Relaxed structures: amorphous W67Y33

A learned potential made each cell by melting and quenching, and DFT then relaxed it at 0 K.

A cell of the glass, with its volume free (W65Y32), relaxed in r2SCAN:
97
Lattice="12.6885 0 0 0 12.6885 0 0 0 12.6885" pbc="T T T"
Y 0.658 6.66 0.03
W 7.07 11.5 0.012
W 2.408 1.204 0.136
W 1.744 3.722 0.189
W 8.234 5.96 0.278
W 10.441 3.903 0.448
W 9.173 1.022 0.46
W 2.782 11.224 0.5
W 11.051 11.807 0.702
W 12.511 2.014 0.785
W 6.596 8.711 1
W 0.278 9.835 1.04
W 8.093 3.358 1.238
Y 3.421 8.12 1.171
Y 4.839 2.874 1.377
Y 10.326 8.048 1.361
W 6.937 0.684 1.844
W 5.238 10.817 1.864
W 0.802 12.551 2.065
Y 5.857 5.806 2.222
W 2.719 4.899 2.386
W 3.674 0.276 2.485
Y 8.639 10.924 2.52
W 1.816 2.357 2.673
Y 12.451 4.508 2.78
Y 10.476 1.446 2.951
W 7.834 8.087 3.132
W 11.832 10.874 3.171
Y 9.41 5.45 3.375
Y 0.397 7.761 3.447
Y 2.316 10.377 3.393
W 5.319 8.352 3.714
W 4.071 2.88 4.111
W 5.456 0.674 4.181
W 3.084 6.764 4.163
Y 7.147 3.478 4.582
W 4.996 10.629 4.7
Y 8.11 0.444 4.972
Y 12.657 0.847 4.987
W 7.188 6.64 5.119
W 10.306 11.378 5.106
W 4.852 5.304 5.214
Y 9.956 8.296 5.187
Y 1.881 3.878 5.595
W 3.067 8.787 5.621
W 7.33 9.708 5.619
Y 2.959 0.268 5.823
Y 0.234 10.4 6.037
Y 10.861 3.424 6.086
W 5.381 8.039 6.506
Y 12.205 6.459 6.595
W 5.936 11.959 6.644
Y 5.226 2.321 6.935
W 8.857 5.596 6.898
W 10.304 0.549 7.005
W 6.245 5.251 7.532
Y 2.972 6.354 7.616
W 7.807 7.755 7.721
Y 9.736 10.33 7.769
W 7.635 0.56 7.862
W 0.808 1.802 7.876
W 8.491 3.07 7.904
Y 3.685 10.092 7.997
W 0.421 4.205 8.441
Y 0.827 8.929 8.716
W 3.074 3.232 8.767
Y 6.761 10.299 8.829
W 11.031 2.225 8.929
W 10.476 4.863 8.851
W 10.231 7.441 8.892
Y 12.428 12.125 9.003
W 5.465 7.584 9.219
W 6.606 2.887 9.562
W 12.58 6.544 9.739
W 4.837 5.101 9.781
W 7.846 5.573 9.808
W 5.859 0.34 9.933
Y 2.88 12.565 9.97
Y 8.938 12.646 10.34
W 2.076 4.925 10.426
W 1.017 2.122 10.497
W 3.094 7.428 10.628
W 9.106 3.319 10.965
W 12.049 4.138 11.08
Y 8.185 8.569 11.083
Y 11.337 9.453 11.124
W 4.011 2.68 11.165
W 10.185 6.155 11.317
W 11.175 1.413 11.442
W 1.65 9.702 11.448
Y 4.815 9.911 11.376
W 5.746 6.962 11.829
W 6.403 4.413 11.92
W 6.848 1.778 11.961
W 0.412 12.187 11.954
W 3.755 5.346 12.449
W 4.841 0.154 12.506

A cell of the glass, with its volume free (W69Y34), relaxed in r2SCAN:
103
Lattice="13.0464 0 0 0 13.0464 0 0 0 13.0464" pbc="T T T"
W 12.448 6.051 0.006
Y 10.309 8.543 0.047
Y 0.316 8.852 0.599
Y 3.746 8.524 0.671
W 9.741 5.744 1.105
Y 11.135 11.795 1.092
Y 4.16 0.67 1.272
Y 0.448 1.059 1.679
Y 7.997 3.258 1.694
W 10.817 1.922 1.896
W 12.535 4.259 1.925
Y 6.768 7.89 1.91
W 5.362 10.722 1.868
Y 2.048 5.917 2.033
W 8.811 10.081 2.033
Y 7.517 12.86 1.987
Y 2.16 11.116 2.504
W 11.89 6.82 2.586
Y 5.166 4.134 2.883
W 11.315 9.289 3.103
W 10.268 4.857 3.545
Y 2.432 2.909 3.629
W 7.76 5.874 3.639
W 4.524 6.78 3.789
W 4.365 9.274 3.831
W 7.026 10.33 3.819
W 4.73 12.196 3.864
W 12.349 2.688 4.028
W 11.63 0.074 4.108
W 9.634 11.399 4.072
W 5.976 1.548 4.153
W 9.154 8.183 4.226
Y 9.322 1.742 4.345
Y 1.258 8.146 4.395
W 0.208 5.283 4.46
W 12.861 10.872 4.456
W 7.479 3.744 4.962
Y 1.45 0.311 5.233
W 7.189 12.588 5.278
W 2.916 5.245 5.376
W 6.729 8.09 5.425
W 2.998 10.757 5.518
W 5.734 5.645 5.698
W 11.318 7.128 5.663
W 4.806 3.161 5.877
W 10.915 9.814 5.913
W 11.268 4.441 6.019
W 0.767 3.336 6.213
W 8.78 5.757 6.174
W 5.546 10.518 6.205
W 8.231 10.323 6.298
W 11.675 1.556 6.406
W 9.614 12.648 6.467
W 7.275 1.716 6.746
Y 4.437 0.266 6.764
Y 3.795 8.036 6.823
W 0.815 9.915 6.836
W 12.166 11.979 6.995
W 9.153 8.042 7.281
W 9.462 3.16 7.456
W 2.886 2.83 7.583
W 6.82 4.243 7.585
Y 0.816 6.209 7.722
W 4.153 5.172 8.042
W 2.033 11.748 8.017
W 6.646 6.883 8.069
W 0.588 1.102 8.208
W 11.857 8.724 8.215
W 12.1 3.351 8.438
W 10.935 5.975 8.445
W 6.874 9.413 8.534
W 4.475 10.582 8.536
W 9.76 10.607 8.488
W 5.279 2.448 8.712
Y 6.99 12.501 8.765
Y 10.333 0.528 9.147
W 8.555 5.49 9.232
W 12.952 11.874 9.439
W 1.449 3.564 9.519
W 7.825 2.622 9.571
Y 1.608 9.323 9.812
W 9.577 8.302 9.892
Y 3.029 0.79 10.115
W 6.102 4.883 10.149
Y 4.634 7.735 10.094
W 10.196 3.48 10.224
W 3.792 3.887 10.358
W 11.448 10.111 10.58
W 12.525 4.801 10.665
W 12.221 7.517 10.671
Y 2.051 6.281 11.24
Y 12.551 1.664 11.269
W 10.162 6.026 11.389
Y 8.301 10.725 11.467
Y 7.379 7.415 11.601
Y 4.814 11.094 11.558
Y 5.922 2.034 11.829
W 8.197 4.261 11.8
Y 1.297 11.75 12.111
Y 9.228 1.15 12.208
Y 1.974 3.409 12.727
Y 5.196 5.26 12.942
W 10.788 3.717 13.017

A cell of the glass, with its volume free (W65Y32), relaxed in r2SCAN:
97
Lattice="12.7434 0 0 0 12.7434 0 0 0 12.7434" pbc="T T T"
W 7.153 2.726 0.002
W 2.382 2.512 0.074
Y 2.672 12.205 0.249
W 10.883 1.275 0.336
Y 5.776 9.064 0.372
Y 8.545 7.159 0.54
W 10.515 9.463 0.949
Y 4.227 4.914 1.084
W 12.335 11.543 1.06
W 0.918 4.403 1.381
W 1.7 6.985 1.46
W 9.471 11.988 1.46
Y 6.438 12.263 1.459
W 0.535 1.547 1.573
W 10.903 3.586 1.821
Y 2.868 9.623 1.914
W 8.668 1.877 1.96
Y 5.353 2.165 2.027
W 12.639 8.841 2.531
W 2.67 2.782 2.841
Y 7.861 4.6 2.852
W 3.11 0.127 3.011
W 11.306 0.809 3.054
W 12.302 6.092 3.096
Y 5.03 7.15 3.102
Y 7.812 9.844 3.194
W 0.686 11.544 3.36
W 2.39 5.479 3.505
Y 9.985 7.607 3.5
W 10.827 10.697 3.453
W 12.742 3.553 3.711
W 8.89 12.602 4.031
W 4.84 4.087 4.248
W 1.717 7.967 4.306
Y 4.529 10.264 4.441
W 1.098 1.172 4.494
W 6.918 2.152 4.571
W 9.74 2.345 4.599
W 6.287 12.485 4.635
W 4.124 1.43 4.895
W 10.41 4.853 5.222
W 12.287 9.191 5.23
W 2.374 3.601 5.377
W 0.55 5.829 5.471
Y 7.712 6.949 5.53
W 9.75 9.709 5.867
Y 1.929 11.269 5.89
Y 3.688 6.626 6.131
Y 11.48 12.549 6.078
W 12.556 2.908 6.219
W 8.071 3.841 6.174
W 10.871 7.308 6.473
Y 8.201 0.656 6.909
Y 6.703 9.856 7.198
Y 4.921 3.451 7.286
Y 2.14 1.39 7.386
Y 5.098 12.634 7.362
W 10.199 2.767 7.541
W 11.786 4.967 7.64
W 1.715 4.46 7.711
W 0.853 7.152 7.782
W 9.202 5.497 7.867
W 9.096 8.325 8.211
Y 2.927 9.396 8.218
Y 11.972 9.821 8.217
Y 6.512 6.573 8.378
W 12.644 2.577 9.067
W 12.348 0.012 9.208
W 11.193 7.018 9.306
Y 9.148 11.395 9.292
Y 3.433 6.165 9.54
Y 7.806 3.035 9.563
Y 2.719 12.593 9.861
W 10.576 4.305 10.024
W 0.436 5.253 9.952
W 2.143 3.156 10.15
W 10.414 1.555 10.286
W 5.139 8.569 10.298
W 8.992 6.356 10.445
W 0.788 7.963 10.359
W 7.76 8.731 10.522
Y 6.044 11.563 10.688
Y 4.838 2.367 10.943
W 0.528 10.849 10.894
W 10.565 8.922 11.074
W 3.028 9.666 11.126
W 0.282 0.827 11.544
Y 6.306 5.665 11.534
W 10.862 11.608 11.643
W 8.523 0.663 11.929
W 1.984 5.193 11.942
W 12.319 3.365 11.961
W 9.403 3.714 12.325
W 3.392 7.501 12.3
W 8.404 10.459 12.371
Y 11.619 6.307 12.616
W 0.451 9.144 12.717

A cell of the glass, with its volume free (W69Y34), relaxed in r2SCAN:
103
Lattice="12.9508 0 0 0 12.9508 0 0 0 12.9508" pbc="T T T"
W 5.18 4.938 0.15
W 0.265 4.984 0.055
Y 10.582 7.149 0.092
Y 2.532 10.105 0.261
W 1.111 7.436 0.359
W 4.057 7.415 0.597
Y 0.617 12.882 0.552
W 10.642 0.805 0.683
W 7.554 4.215 1.139
Y 7.22 7.272 1.075
W 8.092 1.665 1.342
Y 5.766 12.158 1.514
W 8.795 11.922 1.644
W 2.584 5.2 1.712
Y 10.677 3.817 1.953
W 0.96 3.247 2.081
Y 5.212 2.705 2.177
W 9.808 9.354 2.182
W 0.117 9.573 2.218
W 5.084 9.046 2.412
W 11.369 11.75 2.511
W 2.362 7.787 2.603
Y 2.773 0.702 2.837
W 2.869 10.479 3.022
W 12.564 1.269 3.092
W 7.486 9.921 3.125
Y 12.548 6.526 3.158
W 9.869 1.006 3.299
Y 5.152 5.895 3.317
Y 9.121 6.72 3.663
W 7.469 0.357 3.832
W 2.826 3.616 3.918
W 0.64 11.656 3.887
W 11.33 9.487 4.201
Y 8.078 3.44 4.343
W 9.195 11.381 4.357
W 3.821 8.652 4.637
W 0.352 3.891 4.699
W 2.259 6.002 4.765
Y 5.701 11.19 4.987
W 11.183 2.256 5.223
W 11.504 12.479 5.236
W 2.852 11.533 5.279
Y 4.772 1.447 5.413
Y 0.944 8.845 5.446
W 10.991 4.869 5.504
W 8.837 9.055 5.605
Y 6.339 7.985 5.795
W 9.107 0.742 6.035
Y 1.231 1.15 5.974
W 11.077 7.417 6.079
Y 5.374 4.832 6.741
W 10.891 10.336 6.718
Y 8.553 5.862 6.842
W 0.311 6.05 6.786
W 3.375 7.096 6.835
W 3.627 9.867 6.985
Y 2.493 4.033 7.073
W 9.667 2.959 7.38
W 12.499 3.095 7.4
Y 7.893 11.479 7.513
Y 0.746 11.295 7.592
W 11.172 0.483 7.75
Y 6.733 1.952 7.851
W 4.394 12.061 7.968
W 12.057 8.555 8.231
W 9.078 8.71 8.283
W 11.182 5.014 8.35
W 1.934 8.553 8.523
Y 3.758 1.735 9.006
Y 5.696 9.039 8.962
W 6.822 6.07 9.232
W 10.743 11.225 9.168
W 3.416 6.189 9.3
W 8.538 4.018 9.536
W 8.701 0.908 9.565
W 11.04 2.527 9.72
W 9.675 6.497 9.834
W 3.201 10.657 9.758
Y 0.557 0.647 9.917
W 6.324 12.373 9.941
Y 0.964 3.922 9.985
W 5.024 4.464 10.264
Y 0.011 6.827 10.416
W 10.37 8.914 10.435
W 8.327 10.745 10.403
Y 0.411 10.091 10.685
W 10.681 0.186 11.014
W 3.02 8.226 10.983
W 7.855 7.957 11.08
W 10.882 4.597 11.311
W 5.441 6.887 11.317
Y 6.354 2.237 11.658
Y 3.837 12.83 11.68
W 7.903 5.188 11.782
W 2.755 5.717 11.828
W 9.306 2.583 12.024
Y 5.675 9.896 12.12
W 8.253 12.744 12.154
W 12.223 2.582 12.359
Y 2.753 2.809 12.605
Y 11.185 10.673 12.679
W 8.489 9.798 12.937

A cell of the glass, with its volume free (W65Y32), relaxed in r2SCAN:
97
Lattice="12.7144 0 0 0 12.7144 0 0 0 12.7144" pbc="T T T"
Y 6.272 6.673 0.086
W 8.241 11.93 0.237
Y 3.734 0.53 0.319
Y 0.727 2.112 0.796
Y 2.973 6.757 0.881
Y 0.113 9.65 0.941
W 10.455 3.294 0.984
Y 9.293 6.366 0.99
W 7.8 3.715 1.113
Y 12.484 5.473 1.064
W 6.651 1.334 1.23
W 8.149 9.432 1.273
Y 4.265 3.493 1.741
W 6.139 11.16 1.789
W 10.037 11.18 1.936
W 9.315 1.384 2.186
W 12.547 12.37 2.441
Y 2.881 10.857 2.687
W 6.755 5.354 2.766
W 5.005 0.549 3.106
Y 10.775 8.144 3.067
Y 5.575 8.373 3.106
W 2.146 1.075 3.252
Y 1.339 7.749 3.344
W 7.682 12.566 3.371
Y 1.459 4.205 3.59
Y 9.528 4.419 3.75
W 8.206 9.895 3.827
W 12.312 10.323 3.839
W 6.69 2.94 3.856
Y 11.801 2.121 4.025
Y 4.14 5.705 4.186
W 8.356 7.262 4.203
W 10.337 12.075 4.44
W 4.042 2.448 4.623
W 5.733 11.039 4.569
W 8.934 1.543 5.054
W 0.675 12.151 5.085
W 11.782 6.053 5.175
W 3.482 12.465 5.27
W 6.777 5.662 5.403
Y 3.065 9.328 5.716
W 6.311 0.875 5.811
W 1.661 1.732 5.816
W 1.566 6.487 5.924
W 12.696 8.883 6.015
W 8.341 11.394 6.019
W 10.069 8.741 6.18
W 0.212 4.028 6.404
W 2.901 4.04 6.404
W 9.197 6.117 6.454
W 8.013 3.521 6.624
W 5.477 3.638 6.553
W 10.473 3.485 6.701
Y 6.896 8.668 6.681
W 11.343 11.222 6.69
W 5.059 11.504 7.049
W 3.969 6.314 7.243
W 11.979 1.248 7.3
W 4.034 1.467 7.395
W 9.278 0.527 7.536
W 11.79 6.551 7.611
Y 1.678 11.792 7.989
W 1.342 7.999 8.135
W 1.645 2.567 8.36
W 9.344 10.342 8.407
W 1.717 5.435 8.493
W 7.07 11.777 8.529
Y 6.769 5.722 8.721
W 9.456 7.689 8.747
W 11.856 9.407 8.674
Y 4.159 9.199 8.842
W 4.128 3.877 8.934
W 12.171 3.926 8.935
W 9.658 4.88 8.89
Y 6.848 2.056 9.06
W 11.42 12.153 9.32
W 10.116 2.034 9.546
W 4.511 12.087 9.571
W 3.426 1.563 10.077
W 0.238 1.484 10.23
Y 4.007 6.496 10.34
W 8.857 12.382 10.265
Y 11.705 6.56 10.62
Y 7.196 9.534 10.683
W 8.622 6.856 10.94
Y 1.486 8.525 10.898
Y 1.922 4.066 11.224
W 11.309 3.459 11.322
W 8.682 4.327 11.302
Y 1.303 11.734 11.273
W 6.351 12.678 11.347
Y 10.294 9.639 11.463
Y 5.612 3.418 11.63
W 8.477 1.854 11.926
Y 11.069 0.353 12.344
Y 4.335 9.979 12.307

A cell of the glass, with its volume free (W69Y34), relaxed in r2SCAN:
103
Lattice="12.9791 0 0 0 12.9791 0 0 0 12.9791" pbc="T T T"
W 12.101 4.631 0.003
W 8.945 9.068 0.089
W 9.424 6.431 0.367
W 6.842 2.718 0.479
Y 1.894 10.161 0.484
W 9.605 3.925 0.781
Y 11.29 11.103 0.82
Y 5.811 10.319 0.887
W 7.082 5.198 1.29
Y 9.09 0.849 1.363
Y 4.564 7.259 1.535
Y 12.32 2.175 1.646
W 5.96 0.656 1.962
W 11.555 6.04 2.024
W 7.592 7.847 1.993
Y 2.983 0.306 2.255
Y 4.324 3.574 2.318
W 10.497 8.449 2.283
Y 8.531 10.825 2.641
Y 0.608 8.366 2.795
Y 1.198 4.912 3.003
W 9.245 5.803 3.1
Y 7.683 3.08 3.514
Y 12.747 12.148 3.669
W 3.55 6.689 3.944
Y 3.266 9.586 3.888
W 6.198 8.97 3.955
W 5.889 11.667 3.999
Y 6.419 5.932 4.261
W 8.823 8.182 4.347
Y 10.982 3.604 4.372
W 5.211 1.342 4.516
Y 11.823 6.766 4.836
Y 9.031 0.389 4.956
Y 1.498 2.15 5.043
W 10.696 10.227 4.975
Y 2.994 12.15 5.336
W 1.889 7.166 5.65
W 0.25 9.622 5.746
W 8.052 10.468 5.709
Y 3.808 4.346 5.765
W 8.99 5.916 5.79
W 4.601 7.595 6.219
W 5.219 10.21 6.152
W 11.681 12.224 6.432
W 6.25 12.745 6.444
W 6.518 2.574 6.527
W 0.672 4.917 6.641
W 7.309 8.063 6.618
W 8.924 3.548 6.734
W 10.316 8.233 6.752
W 3.999 1.427 7.053
W 2.371 9.505 7.18
Y 12.133 2.349 7.415
W 6.285 5.511 7.356
W 0.097 7.368 7.543
W 11.069 5.3 7.553
W 9.564 11.651 7.606
Y 1.279 12.705 7.836
W 12.036 10.119 7.857
W 8.931 1.264 7.989
W 4.202 11.944 8.105
W 2.218 3.135 8.174
W 6.805 10.795 8.286
W 8.701 6.131 8.537
Y 3.167 6.313 8.54
W 4.841 3.476 8.557
W 8.882 9.192 8.598
W 4.572 9.339 8.598
W 6.329 0.88 8.996
W 7.475 3.484 9.001
W 6.432 7.616 9.088
W 11.069 7.488 9.238
W 10.132 3.388 9.267
Y 11.482 0.17 9.724
Y 0.304 5.017 9.814
W 8.234 12.115 9.854
W 3.796 0.964 9.992
Y 0.931 8.603 9.969
W 1.264 1.957 10.302
W 5.756 5.463 10.277
Y 2.185 11.265 10.262
W 5.345 11.443 10.608
Y 10.63 10.24 10.683
W 3.264 3.991 10.759
W 8.94 7.509 10.847
W 7.187 9.545 10.875
W 5.845 2.755 10.965
W 10.427 5.239 11.019
Y 8.937 1.703 11.295
W 11.97 2.752 11.3
Y 4.124 8.489 11.393
W 7.94 4.652 11.542
W 6.277 0.362 12.184
W 6.737 7.172 12.345
W 8.193 11.534 12.351
Y 0.933 0.236 12.508
Y 11.96 7.771 12.486
W 3.931 1.897 12.618
W 1.62 3.221 12.635
W 4.967 4.763 12.638
W 3.888 12.276 12.611
Y 1.991 6.095 12.841
